Relaxed surfaces of MgReF6 (R-3)

Miller indices refer to the conventional cell with roughly a = 5.4 Å, c = 13.8 Å. A slab's termination, or an adsorbate's site, needn't be the most stable one. Unless it was free, the lattice is the bulk crystal's, which may come from another functional.

A (01-12) slab (18 F, 3 Mg and 3 Re atoms, net moment 9 μB), relaxed in r2SCAN:
24
Lattice="5.1589 0 0 0 5.4572 0 0 0 25.7288" pbc="T T F"
F 4.605 0.159 7.242
F 1.064 1.899 8.623
F 1.571 4.606 8.644
Re 0.008 0.284 9.031
Mg 2.523 3.026 9.231
F 3.612 1.436 9.418
F 4.128 4.109 9.439
F 0.561 0.422 10.961
F 1.896 3.155 11.04
F 4.14 2.226 12.394
F 3.563 4.938 12.416
Mg 0 0.58 12.864
Re 2.579 3.309 12.864
F 1.596 1.679 13.313
F 1.019 4.392 13.335
F 3.263 3.462 14.689
F 4.598 0.738 14.768
F 1.031 2.509 16.29
F 1.547 5.182 16.31
Mg 2.636 3.591 16.498
Re 5.151 0.876 16.697
F 3.588 2.011 17.085
F 4.095 4.719 17.106
F 0.554 1.002 18.487
